Relaxed crystal structures

In3SbTe3 (Cm), relaxed in r2SCAN+rVV10:
{"group": "Cm", "cell": {"a": 14.839, "b": 4.449, "c": 7.741, "beta": 99.81}, "sites": [["In", "2a", 0, 0, 0], ["In", "2a", 0.228, 0, 0.761], ["In", "2a", 0.4902, 0, 0.4958], ["Sb", "2a", 0.4222, 0, 0.8107], ["Te", "2a", 0.1863, 0, 0.091], ["Te", "2a", 0.6818, 0, 0.527], ["Te", "2a", 0.9103, 0, 0.2985]]}

Hg3In4S (Cmmm), relaxed in r2SCAN+rVV10:
{"group": "Cmmm", "cell": {"a": 9.034, "b": 11.684, "c": 3.801}, "sites": [["Hg", "2a", 0, 0, 0], ["Hg", "4f", 0.25, 0.25, 0.5], ["In", "4h", 0.2716, 0, 0.5], ["In", "4i", 0, 0.2664, 0], ["S", "2b", 0.5, 0, 0]]}

Hg3In4S (R-3m), relaxed in r2SCAN+rVV10:
{"group": "R-3m", "cell": {"a": 3.785, "c": 47.339}, "sites": [["Hg", "3a", 0, 0, 0], ["Hg", "6c", 0, 0, 0.2467], ["In", "6c", 0, 0, 0.1299], ["In", "6c", 0, 0, 0.3769], ["S", "3b", 0, 0, 0.5]]}
